Relaxed point defects in ZnSnIn2N4 (I-42m)

Each is one defect in a periodic cell, named by the atoms that it adds and removes. Nearby atoms may have rearranged, and its site needn't be the most stable one. Unless it was free, the lattice is the bulk crystal's, which may come from another functional.

One N vacancy (In16N31Sn8Zn8, charge +1), loosely relaxed in r2SCAN:
63
Lattice="-9.7498 0 0 0 -9.7498 0 -4.8749 -4.8749 9.7858" pbc="T T T"
Zn -4.873 -9.743 0.004
Sn -2.439 -7.315 0.002
Sn -7.318 -2.433 0.006
Sn -7.329 -7.328 0.089
N -3.659 -8.53 1.153
N -6.069 -6.069 1.163
N -1.18 -6.125 1.155
N -8.535 -3.655 1.152
N -3.669 -3.667 1.163
N -6.124 -1.18 1.16
N -1.235 -1.23 1.152
In -7.312 -9.689 2.449
In -2.439 -9.739 2.443
In -9.674 -7.324 2.427
In -2.419 -4.886 2.444
In -9.742 -2.436 2.442
In -4.881 -2.419 2.449
In -4.854 -7.297 2.454
In -7.295 -4.85 2.45
N -3.641 -10.965 3.732
N -8.525 -10.936 3.713
N -10.93 -8.516 3.702
N -6.082 -8.508 3.747
N -8.506 -6.09 3.736
N -3.637 -6.09 3.747
N -10.966 -3.644 3.725
N -6.094 -3.633 3.747
Zn -7.307 -12.168 4.891
Sn -4.865 -9.756 4.891
Sn -9.747 -9.743 4.902
Zn -12.165 -7.301 4.879
Zn -7.302 -7.304 4.905
Sn -9.756 -4.872 4.878
Sn -4.863 -4.859 4.889
Zn -12.18 -2.434 4.88
N -10.971 -10.967 6.045
N -8.525 -8.52 6.048
N -3.622 -8.531 6.037
N -10.968 -6.088 6.045
N -6.086 -6.082 6.046
N -8.554 -3.636 6.038
N -3.642 -3.642 6.043
N -6.086 -10.969 6.053
In -4.856 -12.184 7.339
In -7.312 -9.753 7.333
In -9.753 -7.31 7.336
In -4.873 -7.335 7.307
In -12.182 -4.859 7.331
In -7.34 -4.873 7.306
In -9.772 -12.181 7.36
In -12.179 -9.759 7.357
N -6.094 -13.413 8.621
N -8.529 -10.965 8.634
N -10.967 -8.522 8.641
N -6.083 -8.539 8.631
N -13.412 -6.084 8.622
N -8.539 -6.083 8.632
N -10.994 -13.407 8.669
N -13.391 -10.99 8.665
Zn -5.093 -5.088 9.57
Zn -14.613 -9.752 9.783
Zn -9.749 -9.747 9.779
Sn -7.339 -7.34 9.773

One Zn vacancy (In16N32Sn8Zn7, charge -2), relaxed in r2SCAN:
63
Lattice="-9.7498 0 0 0 -9.7498 0 -4.8749 -4.8749 9.7858" pbc="T T T"
Sn -7.299 -7.303 0.013
Sn -2.443 -2.446 0.013
N -3.669 -8.517 1.155
N -8.428 -8.427 1.238
N -6.061 -6.059 1.153
N -1.229 -6.077 1.154
N -8.518 -3.669 1.154
N -3.687 -3.685 1.153
N -1.321 -1.319 1.241
N -6.077 -1.229 1.152
In -2.428 -9.756 2.417
In -7.319 -9.743 2.414
In -9.741 -7.318 2.416
In -4.881 -7.305 2.447
In -7.305 -4.882 2.447
In -2.441 -4.866 2.447
In -9.754 -2.428 2.416
In -4.865 -2.441 2.447
N -8.514 -10.981 3.731
N -3.659 -10.968 3.744
N -10.976 -8.52 3.729
N -6.088 -8.53 3.741
N -8.528 -6.088 3.744
N -3.653 -6.094 3.749
N -10.967 -3.66 3.741
N -6.091 -3.655 3.747
Zn -7.307 -12.189 4.901
Sn -9.745 -9.75 4.864
Sn -4.875 -9.749 4.889
Zn -12.184 -7.312 4.898
Zn -7.31 -7.312 4.877
Sn -9.748 -4.874 4.889
Sn -4.871 -4.874 4.911
Zn -2.432 -2.434 4.877
N -10.964 -10.966 6.03
N -6.092 -10.964 6.038
N -8.529 -8.531 6.03
N -3.655 -8.535 6.036
N -10.962 -6.092 6.037
N -6.101 -6.103 6.048
N -8.533 -3.656 6.038
N -3.642 -3.643 6.047
In -9.738 -12.181 7.331
In -7.314 -9.758 7.332
In -12.179 -9.74 7.33
In -9.755 -7.318 7.33
In -4.878 -12.196 7.362
In -4.866 -7.304 7.362
In -12.192 -4.879 7.362
In -7.301 -4.869 7.361
N -6.193 -13.304 8.537
N -13.304 -6.192 8.538
N -10.949 -13.394 8.626
N -13.391 -10.953 8.624
N -8.558 -10.938 8.625
N -10.935 -8.561 8.625
N -6.102 -8.547 8.627
N -8.543 -6.106 8.624
Sn -7.317 -12.179 9.764
Zn -14.62 -9.751 9.781
Zn -9.747 -9.748 9.781
Sn -12.177 -7.32 9.764
Zn -9.744 -4.875 9.78

One Zn vacancy (In16N32Sn8Zn7, charge -1, atomic moments summing to 0.7 μB), loosely relaxed in r2SCAN:
63
Lattice="-9.7498 0 0 0 -9.7498 0 -4.8749 -4.8749 9.7858" pbc="T T T"
N -3.672 -8.517 1.148
N -1.229 -6.074 1.147
N -8.516 -3.67 1.146
N -6.077 -1.23 1.145
N -6.062 -6.062 1.153
N -3.681 -3.682 1.152
N -8.372 -8.37 1.299
N -1.373 -1.372 1.297
In -7.292 -9.768 2.437
In -2.455 -9.731 2.44
In -9.765 -7.29 2.439
In -4.874 -7.307 2.449
In -7.305 -4.874 2.447
In -2.44 -4.873 2.449
In -9.728 -2.454 2.437
In -4.873 -2.441 2.447
N -8.515 -10.981 3.734
N -3.66 -10.977 3.742
N -10.977 -8.519 3.731
N -6.088 -8.525 3.74
N -8.52 -6.086 3.743
N -3.653 -6.094 3.746
N -10.972 -3.658 3.739
N -6.09 -3.657 3.744
Sn -9.746 -9.75 4.871
Sn -4.874 -9.751 4.893
Zn -12.189 -7.308 4.901
Zn -7.308 -7.31 4.883
Sn -9.748 -4.873 4.893
Sn -4.871 -4.875 4.911
Zn -7.303 -2.444 4.902
Zn -2.434 -2.437 4.883
N -10.968 -10.968 6.028
N -6.091 -10.969 6.034
N -8.528 -8.529 6.027
N -3.658 -8.532 6.031
N -10.966 -6.089 6.032
N -6.1 -6.102 6.046
N -8.529 -3.656 6.034
N -3.643 -3.645 6.046
In -9.737 -12.182 7.322
In -7.315 -9.76 7.321
In -12.179 -9.735 7.322
In -9.761 -7.318 7.321
In -4.882 -12.201 7.358
In -4.86 -7.298 7.358
In -12.2 -4.887 7.359
In -7.296 -4.865 7.356
N -10.948 -13.4 8.618
N -6.178 -13.32 8.556
N -13.397 -10.95 8.615
N -8.558 -10.938 8.621
N -10.932 -8.564 8.624
N -6.097 -8.549 8.618
N -13.321 -6.178 8.556
N -8.547 -6.099 8.615
Sn -12.158 -12.159 9.756
Sn -7.318 -12.178 9.758
Zn -9.743 -9.751 9.767
Zn -4.87 -9.75 9.777
Sn -12.176 -7.32 9.752
Sn -7.335 -7.337 9.754
Zn -9.746 -4.875 9.777

One Sn vacancy (In16N32Sn7Zn8, charge -4), loosely relaxed in r2SCAN:
63
Lattice="-9.7498 0 0 0 -9.7498 0 -4.8749 -4.8749 9.7858" pbc="T T T"
Zn -9.749 -9.752 0.034
Sn -2.436 -7.315 0
N -3.658 -8.551 1.134
N -1.2 -6.093 1.133
N -8.551 -3.66 1.129
N -6.09 -1.199 1.128
N -8.521 -8.524 1.166
N -6.082 -6.085 1.15
N -3.664 -3.666 1.151
N -1.227 -1.228 1.168
In -4.848 -7.323 2.429
In -7.323 -4.852 2.427
In -2.426 -4.901 2.43
In -4.898 -2.426 2.428
In -7.367 -9.777 2.522
In -2.382 -9.73 2.52
In -9.771 -7.369 2.519
In -9.724 -2.383 2.523
N -8.402 -11.098 3.695
N -3.678 -10.991 3.725
N -6.067 -8.513 3.721
N -11.118 -8.382 3.681
N -8.51 -6.074 3.724
N -3.673 -6.076 3.728
N -10.988 -3.683 3.724
N -6.075 -3.676 3.721
Zn -12.192 -12.192 4.911
Sn -4.873 -9.75 4.89
Zn -7.31 -7.311 4.91
Zn -2.439 -7.309 4.882
Sn -9.75 -4.879 4.89
Sn -4.877 -4.874 4.888
Zn -7.317 -2.434 4.873
N -11.111 -11.099 6.083
N -6.072 -10.984 6.058
N -3.683 -8.513 6.062
N -8.403 -8.392 6.081
N -10.986 -6.068 6.064
N -6.073 -6.068 6.06
N -8.516 -3.678 6.057
N -3.683 -3.679 6.062
In -9.776 -12.125 7.254
In -12.134 -9.773 7.263
In -7.372 -9.721 7.255
In -9.724 -7.367 7.264
In -4.856 -12.175 7.354
In -4.899 -7.322 7.354
In -7.325 -4.894 7.353
In -12.177 -4.85 7.355
N -10.949 -13.406 8.65
N -6.083 -13.417 8.637
N -8.523 -10.975 8.613
N -10.973 -8.527 8.619
N -13.417 -6.083 8.634
N -13.414 -10.948 8.653
N -6.093 -8.55 8.65
N -8.551 -6.086 8.652
Zn -9.752 -14.621 9.781
Sn -12.185 -12.183 9.782
Zn -9.746 -9.751 9.752
Zn -4.878 -9.748 9.782
Sn -12.189 -7.312 9.783
Sn -7.315 -7.314 9.782

One Sn vacancy (In16N32Sn7Zn8, charge -2, atomic moments summing to 1.4 μB), loosely relaxed in r2SCAN:
63
Lattice="-9.7498 0 0 0 -9.7498 0 -4.8749 -4.8749 9.7858" pbc="T T T"
Zn -9.752 -9.749 0.026
Sn -7.315 -7.302 0.002
Sn -2.428 -7.322 0.011
Sn -2.447 -2.435 0.001
N -3.662 -8.556 1.129
N -6.086 -6.082 1.149
N -1.194 -6.087 1.128
N -3.666 -3.663 1.149
N -8.551 -3.648 1.138
N -6.102 -1.2 1.138
N -8.534 -8.517 1.16
N -1.233 -1.216 1.161
In -4.849 -7.32 2.424
In -7.322 -4.859 2.428
In -2.429 -4.9 2.425
In -4.891 -2.427 2.429
In -7.351 -9.74 2.487
In -2.385 -9.716 2.519
In -9.785 -7.366 2.519
In -9.761 -2.398 2.488
N -8.357 -11.142 3.66
N -3.674 -10.986 3.725
N -6.076 -8.512 3.721
N -11.081 -8.419 3.719
N -8.515 -6.077 3.723
N -3.676 -6.074 3.723
N -10.987 -3.674 3.723
N -6.087 -3.662 3.722
Sn -4.873 -9.749 4.882
Zn -7.293 -7.292 4.866
Zn -2.439 -7.311 4.864
Sn -9.751 -4.879 4.883
Sn -4.88 -4.871 4.879
Zn -7.292 -2.457 4.906
Zn -2.459 -2.458 4.867
N -3.683 -8.509 6.048
N -10.992 -6.068 6.049
N -6.072 -10.983 6.054
N -8.336 -8.35 6.15
N -6.088 -6.076 6.051
N -8.517 -3.678 6.053
N -3.674 -3.663 6.052
N -11.15 -11.165 6.152
In -9.732 -12.179 7.312
In -7.321 -9.766 7.312
In -12.169 -9.728 7.286
In -9.771 -7.331 7.287
In -4.891 -7.312 7.345
In -12.188 -4.859 7.346
In -4.861 -12.181 7.354
In -7.319 -4.888 7.353
N -10.965 -13.403 8.64
N -6.084 -13.417 8.632
N -8.525 -10.975 8.626
N -13.4 -10.942 8.631
N -10.97 -8.53 8.62
N -6.096 -8.535 8.64
N -13.42 -6.081 8.63
N -8.558 -6.099 8.631
Zn -9.747 -9.751 9.765
Zn -4.878 -9.742 9.78
Sn -12.195 -7.305 9.78
Zn -9.758 -4.872 9.781

One Sn vacancy (In16N32Sn7Zn8, charge -3, atomic moments summing to 0.7 μB), loosely relaxed in r2SCAN:
63
Lattice="-9.7498 0 0 0 -9.7498 0 -4.8749 -4.8749 9.7858" pbc="T T T"
Zn -9.747 -9.754 0.034
Sn -7.314 -7.309 0.004
Sn -2.43 -7.321 0.005
Sn -7.319 -2.431 0.009
Sn -2.44 -2.436 0.004
N -3.657 -8.554 1.131
N -6.086 -6.084 1.15
N -1.196 -6.095 1.13
N -8.558 -3.663 1.122
N -6.087 -1.192 1.121
N -8.523 -8.526 1.164
N -3.665 -3.664 1.15
N -1.225 -1.228 1.166
In -4.85 -7.323 2.425
In -2.426 -4.901 2.425
In -7.325 -4.845 2.425
In -4.905 -2.425 2.425
In -7.375 -9.787 2.517
In -2.375 -9.724 2.519
In -9.776 -7.377 2.519
In -9.714 -2.376 2.518
N -8.41 -11.091 3.708
N -3.677 -10.987 3.72
N -6.076 -8.514 3.715
N -11.092 -8.409 3.708
N -8.513 -6.075 3.719
N -3.669 -6.081 3.724
N -10.986 -3.676 3.716
N -6.077 -3.673 3.725
Sn -4.879 -9.75 4.879
Zn -7.302 -7.301 4.875
Zn -2.435 -7.315 4.872
Sn -9.749 -4.872 4.879
Sn -4.874 -4.876 4.874
Zn -7.314 -2.435 4.873
Zn -2.449 -2.448 4.874
N -11.151 -11.139 6.137
N -6.073 -10.986 6.053
N -3.686 -8.513 6.053
N -8.358 -8.344 6.143
N -10.987 -6.064 6.054
N -6.081 -6.078 6.053
N -8.514 -3.678 6.052
N -3.671 -3.669 6.052
In -9.746 -12.157 7.283
In -4.863 -12.182 7.349
In -7.342 -9.753 7.285
In -12.167 -9.743 7.289
In -9.757 -7.331 7.292
In -7.318 -4.887 7.35
In -4.892 -7.319 7.351
In -12.182 -4.857 7.351
N -10.956 -13.399 8.638
N -6.08 -13.42 8.635
N -13.41 -10.956 8.638
N -8.525 -10.975 8.62
N -10.974 -8.526 8.621
N -6.099 -8.545 8.639
N -13.416 -6.084 8.631
N -8.543 -6.088 8.64
Zn -9.75 -14.617 9.776
Zn -4.881 -9.751 9.776
Zn -9.748 -9.75 9.761

One Sn vacancy (In16N32Sn7Zn8, charge -1, atomic moments summing to 2.1 μB), relaxed in r2SCAN:
63
Lattice="-9.7498 0 0 0 -9.7498 0 -4.8749 -4.8749 9.7858" pbc="T T T"
Zn -9.748 -9.752 0.014
Sn -7.317 -2.433 0
Zn -4.881 -0.001 -0.001
N -3.657 -8.544 1.143
N -1.207 -6.093 1.141
N -8.526 -8.528 1.154
N -6.085 -6.084 1.151
N -8.545 -3.654 1.151
N -3.665 -3.663 1.151
N -6.097 -1.205 1.15
N -1.221 -1.224 1.156
In -4.859 -7.311 2.431
In -7.31 -4.862 2.436
In -2.438 -4.891 2.431
In -4.888 -2.439 2.436
In -2.441 -9.782 2.457
In -7.323 -9.729 2.479
In -9.718 -7.308 2.455
In -9.771 -2.427 2.48
N -8.351 -11.149 3.638
N -11.199 -8.299 3.59
N -3.67 -10.989 3.735
N -6.07 -8.513 3.73
N -8.511 -6.081 3.734
N -3.672 -6.078 3.731
N -10.987 -3.681 3.731
N -6.084 -3.665 3.733
Sn -4.871 -9.75 4.894
Zn -7.291 -7.303 4.877
Zn -2.48 -7.27 4.926
Sn -9.751 -4.88 4.894
Sn -4.877 -4.874 4.896
Zn -7.289 -2.461 4.915
Zn -2.448 -2.461 4.878
N -11.134 -11.133 6.128
N -6.074 -10.982 6.055
N -3.672 -8.514 6.058
N -8.369 -8.367 6.126
N -10.986 -6.078 6.059
N -6.088 -6.086 6.056
N -8.518 -3.676 6.054
N -3.665 -3.664 6.057
In -9.741 -12.166 7.301
In -7.333 -9.758 7.301
In -12.162 -9.739 7.304
In -9.76 -7.337 7.305
In -4.86 -12.181 7.354
In -4.89 -7.316 7.355
In -12.183 -4.86 7.356
In -7.319 -4.89 7.354
N -10.952 -13.408 8.642
N -6.083 -13.418 8.635
N -8.527 -10.973 8.623
N -13.405 -10.947 8.641
N -10.969 -8.531 8.631
N -6.093 -8.548 8.642
N -13.415 -6.085 8.635
N -8.552 -6.095 8.642
Sn -12.176 -12.178 9.778
Sn -7.307 -12.194 9.783
Zn -9.745 -9.752 9.766
Zn -4.874 -9.744 9.784
Sn -7.32 -7.322 9.778

One In vacancy (In15N32Sn8Zn8, charge -3), loosely relaxed in r2SCAN:
63
Lattice="-9.7498 0 0 0 -9.7498 0 -4.8749 -4.8749 9.7858" pbc="T T T"
Zn -9.737 -9.735 0.011
Zn -4.883 -9.73 0.008
Sn -7.373 -7.337 0.034
Sn -2.372 -7.29 0.037
Zn -4.864 -4.896 0.009
Zn -0.005 -4.891 0.01
Sn -7.301 -2.43 0.011
Sn -2.446 -2.448 0.013
N -8.547 -8.582 1.077
N -3.645 -8.532 1.145
N -6.103 -6.093 1.145
N -1.208 -6.031 1.075
N -8.526 -3.649 1.15
N -3.658 -3.671 1.172
N -6.093 -1.203 1.168
N -1.222 -1.228 1.151
In -7.391 -9.671 2.423
In -4.874 -7.312 2.431
In -2.362 -4.952 2.425
In -4.876 -2.435 2.441
In -2.365 -9.681 2.464
In -7.386 -4.948 2.463
In -9.749 -2.44 2.457
N -8.53 -10.959 3.744
N -3.644 -10.976 3.721
N -6.089 -8.533 3.736
N -3.662 -6.092 3.74
N -10.969 -3.668 3.745
N -6.107 -3.648 3.718
N -11.033 -8.521 3.805
N -8.468 -6.103 3.81
Sn -9.776 -9.687 4.849
Sn -4.869 -9.762 4.874
Zn -12.172 -7.323 4.876
Zn -7.328 -7.304 4.878
Sn -9.721 -4.937 4.851
Sn -4.884 -4.863 4.874
Zn -12.167 -2.431 4.879
Zn -7.333 -2.444 4.88
N -10.957 -10.974 6.045
N -6.098 -10.978 6.041
N -8.545 -3.648 6.048
N -3.655 -3.647 6.04
N -8.517 -8.539 6.064
N -3.68 -8.541 6.059
N -10.983 -6.086 6.064
N -6.075 -6.082 6.058
In -9.75 -12.185 7.336
In -4.875 -12.188 7.347
In -12.172 -9.753 7.322
In -9.749 -7.314 7.328
In -4.877 -7.312 7.336
In -12.181 -4.86 7.349
In -7.327 -4.87 7.325
In -7.317 -9.766 7.351
N -10.96 -13.394 8.628
N -6.098 -13.425 8.613
N -13.396 -10.952 8.608
N -8.534 -10.983 8.63
N -10.956 -8.537 8.636
N -6.099 -8.516 8.619
N -13.396 -6.114 8.613
N -8.54 -6.092 8.635

One In vacancy (In15N32Sn8Zn8, charge -1, atomic moments summing to 1.4 μB), loosely relaxed in r2SCAN:
63
Lattice="-9.7498 0 0 0 -9.7498 0 -4.8749 -4.8749 9.7858" pbc="T T T"
Zn -4.876 -9.732 0.005
Sn -2.378 -7.281 0.03
Zn -4.859 -4.887 0.004
Zn -0.019 -4.892 0.013
Sn -7.306 -2.436 0.006
Sn -2.451 -2.447 0.005
N -8.469 -8.668 1.013
N -3.652 -8.522 1.139
N -1.176 -6.072 1.099
N -8.537 -3.648 1.148
N -6.103 -6.087 1.155
N -3.66 -3.668 1.168
N -6.098 -1.2 1.161
N -1.224 -1.221 1.151
In -2.393 -9.692 2.429
In -4.865 -7.307 2.435
In -2.366 -4.956 2.404
In -7.371 -4.913 2.438
In -9.761 -2.443 2.449
In -4.87 -2.437 2.441
In -7.328 -9.731 2.476
N -8.538 -10.97 3.743
N -3.634 -10.96 3.721
N -6.082 -8.525 3.741
N -3.659 -6.085 3.735
N -10.979 -3.67 3.731
N -6.121 -3.649 3.72
N -11.056 -8.554 3.851
N -8.426 -6.086 3.856
Sn -4.865 -9.757 4.884
Sn -9.737 -9.724 4.894
Zn -7.296 -7.336 4.914
Zn -2.444 -7.286 4.89
Sn -9.769 -4.912 4.872
Sn -4.881 -4.862 4.871
Zn -12.175 -2.436 4.872
Zn -7.33 -2.445 4.891
N -10.969 -10.971 6.038
N -6.101 -10.972 6.036
N -3.662 -8.519 6.047
N -6.086 -6.079 6.048
N -8.556 -3.663 6.038
N -3.657 -3.642 6.031
N -8.513 -8.535 6.073
N -10.987 -6.094 6.068
In -9.755 -12.185 7.339
In -4.882 -12.189 7.333
In -12.177 -9.741 7.323
In -9.748 -7.313 7.341
In -4.881 -7.303 7.339
In -12.193 -4.859 7.336
In -7.33 -4.871 7.33
In -7.308 -9.764 7.362
N -10.982 -13.399 8.638
N -6.102 -13.417 8.607
N -8.541 -10.983 8.625
N -13.414 -10.942 8.598
N -10.962 -8.536 8.638
N -6.092 -8.512 8.621
N -13.402 -6.087 8.629
N -8.544 -6.086 8.636
Sn -12.21 -12.143 9.772
Zn -4.917 -4.888 9.761

One In vacancy (In15N32Sn8Zn8, charge -2, atomic moments summing to 0.7 μB), loosely relaxed in r2SCAN:
63
Lattice="-9.7498 0 0 0 -9.7498 0 -4.8749 -4.8749 9.7858" pbc="T T T"
Zn -9.735 -9.727 0.01
Zn -4.882 -9.731 0.004
Sn -7.378 -7.344 0.031
Sn -2.367 -7.285 0.033
Zn -4.864 -4.898 0.003
Zn -0.009 -4.9 0.009
Sn -7.304 -2.43 0.003
Sn -2.444 -2.447 0.006
N -8.558 -8.571 1.096
N -3.644 -8.526 1.14
N -6.104 -6.099 1.139
N -1.197 -6.045 1.094
N -8.533 -3.65 1.146
N -1.218 -1.222 1.147
N -3.659 -3.669 1.164
N -6.093 -1.207 1.161
In -7.381 -9.678 2.411
In -2.371 -9.683 2.433
In -4.874 -7.313 2.427
In -7.376 -4.94 2.427
In -2.373 -4.947 2.413
In -9.75 -2.437 2.447
In -4.875 -2.436 2.431
N -8.527 -10.961 3.734
N -3.631 -10.966 3.713
N -6.087 -8.537 3.731
N -3.664 -6.09 3.735
N -10.974 -3.664 3.734
N -6.12 -3.66 3.711
N -11.064 -8.543 3.864
N -8.43 -6.072 3.872
Sn -4.87 -9.762 4.871
Sn -9.739 -9.716 4.876
Zn -7.299 -7.337 4.901
Zn -2.45 -7.292 4.902
Sn -9.765 -4.905 4.882
Sn -4.881 -4.863 4.872
Zn -12.172 -2.433 4.875
Zn -7.327 -2.441 4.874
N -10.96 -10.97 6.035
N -6.096 -10.98 6.033
N -6.083 -6.083 6.048
N -8.539 -3.652 6.036
N -3.655 -3.645 6.033
N -8.512 -8.538 6.071
N -3.673 -8.542 6.05
N -10.988 -6.089 6.073
In -9.75 -12.187 7.34
In -4.874 -12.188 7.343
In -12.177 -9.755 7.329
In -9.749 -7.314 7.34
In -4.877 -7.313 7.334
In -7.323 -4.869 7.331
In -7.306 -9.768 7.356
In -12.192 -4.857 7.356
N -10.961 -13.393 8.624
N -6.095 -13.423 8.61
N -13.399 -10.956 8.606
N -8.531 -10.985 8.625
N -10.958 -8.54 8.634
N -6.094 -8.517 8.618
N -13.405 -6.112 8.613
N -8.538 -6.089 8.633

One interstitial N atom (In16N33Sn8Zn8, charge +1, atomic moments summing to 1.5 μB), loosely relaxed in r2SCAN:
65
Lattice="-9.7498 0 0 0 -9.7498 0 -4.8749 -4.8749 9.7858" pbc="T T T"
Zn -0.03 -9.744 0.006
N -3.716 -8.541 1.148
N -1.328 -6.164 1.142
N -6.095 -6.114 1.146
N -1.292 -1.174 1.139
N -8.563 -8.537 1.152
N -9.288 -3.836 1.234
N -3.693 -3.659 1.152
N -6.034 -1.145 1.173
N -8.037 -3.516 1.26
In -7.348 -9.757 2.448
In -9.789 -7.312 2.423
In -2.484 -4.9 2.434
In -2.507 -9.711 2.453
In -4.893 -7.344 2.458
In -4.878 -2.436 2.464
In -7.159 -5.009 2.607
In -10.024 -2.295 2.621
N -8.576 -10.979 3.742
N -11.008 -8.515 3.73
N -6.135 -8.538 3.742
N -8.569 -6.107 3.738
N -3.68 -6.117 3.745
N -3.677 -10.961 3.758
N -11.095 -3.674 3.803
N -6.067 -3.644 3.794
Zn -2.511 -12.17 4.941
Sn -9.799 -9.728 4.894
Sn -4.91 -9.749 4.907
Zn -7.327 -7.331 4.897
Zn -2.466 -7.317 4.9
Sn -9.79 -4.871 4.885
Sn -4.858 -4.891 4.928
Zn -7.343 -2.448 4.891
N -11.013 -10.956 6.047
N -6.136 -10.98 6.041
N -8.55 -8.529 6.01
N -11.002 -6.096 6.042
N -6.115 -6.108 6.045
N -8.564 -3.655 6.03
N -3.684 -8.525 6.054
N -3.687 -3.643 6.077
In -9.792 -12.191 7.314
In -4.925 -12.198 7.338
In -7.382 -9.774 7.299
In -12.221 -9.738 7.345
In -9.729 -7.299 7.282
In -4.905 -7.328 7.348
In -12.204 -4.851 7.319
In -7.335 -4.878 7.313
N -10.996 -13.402 8.628
N -6.124 -13.43 8.626
N -13.451 -10.961 8.631
N -8.584 -10.978 8.612
N -10.929 -8.533 8.587
N -6.178 -8.541 8.584
N -13.431 -6.081 8.63
N -8.564 -6.08 8.613
Zn -5.15 -9.95 9.602
Sn -11.991 -7.137 9.646
Zn -9.745 -14.588 9.762
Sn -12.22 -12.19 9.785
Sn -7.391 -12.235 9.753
Zn -9.764 -9.759 9.779
Sn -7.36 -7.312 9.774

One interstitial N atom (In16N33Sn8Zn8, charge +3), loosely relaxed in r2SCAN:
65
Lattice="-9.7498 0 0 0 -9.7498 0 -4.8749 -4.8749 9.7858" pbc="T T T"
Zn -9.747 -9.75 0.005
Zn -4.895 -4.848 0.01
N -8.525 -8.52 1.137
N -1.09 -5.327 1.147
N -8.483 -3.578 1.135
N -3.684 -3.605 1.138
N -6.086 -1.168 1.137
N -3.715 -8.563 1.209
N -1.206 -6.465 1.169
N -6.089 -6.057 1.155
N -1.217 -1.184 1.157
In -7.296 -4.825 2.429
In -9.724 -2.389 2.427
In -7.271 -9.757 2.455
In -2.423 -9.748 2.473
In -4.898 -7.264 2.467
In -4.927 -2.354 2.455
In -9.464 -7.547 2.74
In -2.715 -4.516 2.761
N -8.518 -10.947 3.738
N -3.661 -10.947 3.746
N -6.099 -8.5 3.74
N -6.108 -3.609 3.733
N -10.978 -8.532 3.79
N -3.676 -6.066 3.778
N -8.484 -6.031 3.765
N -10.929 -3.563 3.777
Zn -7.312 -12.154 4.898
Zn -2.48 -12.112 4.94
Sn -9.736 -9.783 4.939
Sn -4.879 -9.719 4.902
Zn -12.181 -7.277 4.914
Zn -7.277 -7.319 4.924
Sn -9.749 -4.848 4.903
Sn -4.936 -4.829 4.926
N -11.007 -10.953 6.049
N -6.103 -10.944 6.047
N -8.529 -8.513 6.049
N -3.649 -8.495 6.038
N -10.972 -6.062 6.044
N -6.103 -6.096 6.038
N -8.53 -3.619 6.042
N -3.672 -3.621 6.046
In -9.812 -12.183 7.284
In -4.886 -12.147 7.33
In -12.166 -9.699 7.316
In -7.304 -9.732 7.332
In -9.749 -7.291 7.325
In -4.845 -7.254 7.304
In -7.342 -4.914 7.269
In -12.195 -4.84 7.326
N -10.972 -13.379 8.635
N -6.086 -13.439 8.6
N -13.409 -10.928 8.62
N -8.568 -10.945 8.617
N -10.948 -8.511 8.629
N -6.091 -8.483 8.606
N -8.543 -6.056 8.629
N -13.411 -6.047 8.625
Sn -7.617 -12.489 9.523
Zn -14.315 -9.409 9.481
Sn -12.143 -7.242 9.747
Sn -12.176 -12.143 9.784
Sn -7.308 -7.26 9.779
Zn -9.806 -4.891 9.754

One interstitial N atom (In16N33Sn8Zn8, charge -1), loosely relaxed in r2SCAN:
65
Lattice="-9.7498 0 0 0 -9.7498 0 -4.8749 -4.8749 9.7858" pbc="T T T"
N -3.658 -8.531 1.146
N -1.214 -6.087 1.145
N -5.96 -5.965 1.128
N -8.531 -3.654 1.145
N -1.304 -1.302 1.142
N -6.089 -1.209 1.145
N -3.663 -3.664 1.16
N -9.088 -9.053 1.439
N -7.971 -8.005 1.489
In -2.404 -9.74 2.429
In -4.919 -7.328 2.431
In -7.329 -4.926 2.423
In -2.445 -4.878 2.443
In -9.738 -2.402 2.43
In -4.878 -2.444 2.439
In -7.297 -9.804 2.511
In -9.819 -7.309 2.51
N -3.64 -10.98 3.719
N -3.669 -6.103 3.727
N -6.107 -3.669 3.717
N -10.976 -3.642 3.719
N -8.521 -11.039 3.821
N -6.06 -8.555 3.789
N -11.054 -8.521 3.831
N -8.555 -6.076 3.777
Sn -9.759 -9.757 4.873
Sn -4.836 -9.77 4.899
Zn -7.317 -7.321 4.863
Zn -2.483 -7.288 4.92
Sn -4.884 -4.877 4.876
Sn -9.76 -4.842 4.894
Zn -7.284 -2.472 4.907
Zn -2.434 -2.437 4.875
N -10.977 -10.974 6.043
N -6.067 -10.992 6.042
N -8.531 -8.532 6.029
N -10.989 -6.072 6.037
N -6.105 -6.101 6.029
N -8.512 -3.657 6.043
N -3.657 -3.652 6.029
N -3.666 -8.523 6.056
In -9.705 -12.168 7.294
In -4.857 -12.196 7.346
In -7.296 -9.759 7.296
In -12.166 -9.711 7.306
In -9.757 -7.3 7.297
In -4.896 -7.325 7.319
In -12.191 -4.857 7.333
In -7.329 -4.895 7.319
N -10.915 -13.398 8.573
N -6.113 -13.421 8.59
N -8.507 -10.957 8.609
N -13.391 -10.923 8.583
N -6.097 -8.553 8.618
N -10.954 -8.507 8.615
N -13.412 -6.108 8.582
N -8.552 -6.101 8.614
Sn -12.019 -12.032 9.692
Zn -9.689 -9.693 9.748
Zn -5.002 -5.002 9.695
Zn -9.75 -14.616 9.777
Sn -7.3 -12.194 9.778
Zn -14.612 -9.753 9.781
Sn -7.352 -7.353 9.759
Sn -12.193 -7.297 9.777
